Relaxed structures: Fm-3m NbN(100) on I-42d CuPN2(101)

4 cells of NbN(100) on 2 of CuPN2(101), with [001] along [010]; the film is strained by +1.0% and +0.6% in the plane and +0.0% along its normal. The learned potential PET-MAD placed the film on the substrate, for up to three pairs of terminations. DFT then relaxed up to 6 Å on each side of the interface, with the rest of the substrate held and the rest of the film rigid, and the same atoms of each slab alone.

The interface (20 Cu, 64 N, 24 Nb and 20 P atoms), relaxed in r2SCAN+rVV10:
128
Lattice="4.45 0 0 0 8.8651 0 0 0 46.08" pbc="T T F"
Cu 0.013 6.995 6.983
N 1.547 8.017 7.096
Cu 0.218 0.445 7.8
N 1.122 2.101 8.405
P 4.418 3.327 8.408
N 3.306 6.464 8.432
P 2.208 7.699 8.503
N 3.008 0.247 9.041
N 0.755 4.657 9.093
P 2.24 1.656 9.482
P 0.005 6.029 9.507
N 3.362 2.832 9.748
N 1.129 7.242 9.75
Cu 2.23 4.378 10.385
Cu 0.007 8.808 10.438
N 1.469 1.325 10.955
N 3.678 5.767 10.975
Cu 4.431 2.68 11.421
Cu 2.224 7.136 11.436
N 1.111 4.273 12.23
N 3.335 8.707 12.235
P 2.218 1.048 12.374
P 4.445 5.477 12.38
N 2.961 2.434 12.875
N 0.736 6.867 12.875
P 2.225 3.821 13.356
P 0 8.254 13.356
N 1.113 0.587 13.511
N 3.337 5.02 13.511
Cu 0 2.164 14.318
Cu 2.225 6.596 14.318
N 1.489 3.551 14.8
N 3.714 7.983 14.8
Cu 2.225 0.506 15.281
Cu 0 4.938 15.281
N 3.337 2.082 16.088
N 1.113 6.515 16.088
P 2.225 3.28 16.243
P 0 7.713 16.243
N 0.736 0.235 16.724
N 2.961 4.668 16.724
P 0 1.623 17.205
P 2.225 6.055 17.205
N 1.113 2.821 17.36
N 3.337 7.253 17.36
Cu 0 4.397 18.167
Cu 2.225 8.83 18.167
N 3.714 1.352 18.648
N 1.489 5.785 18.648
Cu 2.225 2.74 19.129
Cu 0 7.172 19.129
N 3.337 4.316 19.936
N 1.113 8.749 19.936
P 0 1.082 20.092
P 2.225 5.514 20.092
N 0.736 2.469 20.573
N 2.961 6.902 20.573
P 4.445 3.85 21.068
P 2.222 8.293 21.057
N 3.339 0.627 21.224
N 1.115 5.052 21.222
Cu 0.022 6.635 21.973
Cu 2.202 2.166 22.091
N 3.714 3.561 22.512
N 1.449 8.054 22.477
Cu 2.181 4.904 22.988
Cu 4.379 0.564 23.064
N 3.3 6.528 23.632
N 1.145 2.059 23.823
P 2.163 7.713 23.918
P 0.002 3.231 23.97
N 2.956 0.175 24.52
N 0.709 4.665 24.451
P 4.393 6.108 24.806
N 1.05 7.263 25.01
P 2.214 1.632 25.126
N 3.372 2.816 25.103
Cu 2.261 4.449 25.625
N 3.502 5.938 26.146
Cu 3.251 8.257 26.315
Nb 3.073 5.714 27.999
N 0.672 1.411 28.056
N 3.142 3.617 28.095
Nb 2.862 1.501 28.161
N 3.082 8.074 28.179
Nb 0.93 3.534 28.255
N 0.958 5.839 28.268
Nb 0.912 8.178 28.301
Nb 0.943 1.345 30.235
N 3.214 5.892 30.207
N 3.168 1.438 30.29
N 0.756 3.551 30.34
Nb 2.995 3.7 30.325
Nb 1.011 5.741 30.423
N 0.774 7.982 30.363
Nb 3.002 8.091 30.399
Nb 2.981 5.722 32.403
Nb 2.958 1.254 32.49
N 0.76 1.494 32.471
N 3.163 3.511 32.515
N 3.224 7.914 32.542
Nb 1.011 8.186 32.542
Nb 0.951 3.698 32.555
N 0.759 5.926 32.574
Nb 0.847 1.371 34.68
N 3.072 1.371 34.68
N 0.847 3.587 34.68
Nb 3.072 3.587 34.68
Nb 0.847 5.803 34.68
N 3.072 5.803 34.68
N 0.847 8.02 34.68
Nb 3.072 8.02 34.68
N 0.854 1.377 36.839
N 3.079 3.593 36.839
N 0.854 5.81 36.839
N 3.079 8.026 36.839
Nb 3.08 1.377 37.013
Nb 0.855 3.594 37.013
Nb 3.08 5.81 37.013
Nb 0.855 8.026 37.013
Nb 0.854 1.375 38.936
Nb 3.079 3.591 38.936
Nb 0.854 5.808 38.936
Nb 3.079 8.024 38.936
N 3.081 1.376 39.207
N 0.856 3.592 39.207
N 3.081 5.808 39.207
N 0.856 8.024 39.207

The strained slab of Fm-3m NbN(100) alone (24 N and 24 Nb atoms), relaxed in r2SCAN+rVV10:
48
Lattice="4.45 0 0 0 8.8651 0 0 0 25.6" pbc="T T F"
N 0.562 1.696 7.169
N 2.759 3.914 7.168
N 0.562 6.129 7.167
N 2.759 8.347 7.166
Nb 2.819 1.701 7.479
Nb 0.501 3.918 7.479
Nb 2.819 6.136 7.479
Nb 0.501 8.348 7.479
Nb 0.422 1.685 9.475
N 2.629 1.678 9.514
N 0.693 3.901 9.513
Nb 2.9 3.894 9.474
Nb 0.423 6.117 9.474
N 2.63 6.11 9.514
N 0.692 8.333 9.514
Nb 2.899 8.327 9.473
N 0.678 1.672 11.664
Nb 2.902 1.671 11.691
Nb 0.421 3.891 11.69
N 2.645 3.885 11.663
N 0.678 6.104 11.663
Nb 2.903 6.104 11.691
Nb 0.421 8.323 11.69
N 2.644 8.318 11.662
Nb 0.546 1.665 13.847
N 2.771 1.665 13.847
N 0.546 3.882 13.847
Nb 2.771 3.882 13.847
Nb 0.546 6.098 13.847
N 2.771 6.098 13.847
N 0.546 8.314 13.847
Nb 2.771 8.314 13.847
N 0.554 1.672 16.006
N 2.779 3.888 16.006
N 0.554 6.104 16.006
N 2.779 8.32 16.006
Nb 2.779 1.672 16.18
Nb 0.554 3.888 16.18
Nb 2.779 6.104 16.18
Nb 0.554 8.321 16.18
Nb 0.553 1.67 18.102
Nb 2.779 3.886 18.102
Nb 0.553 6.102 18.102
Nb 2.779 8.319 18.102
N 2.78 1.67 18.374
N 0.555 3.886 18.374
N 2.78 6.103 18.374
N 0.555 8.319 18.374
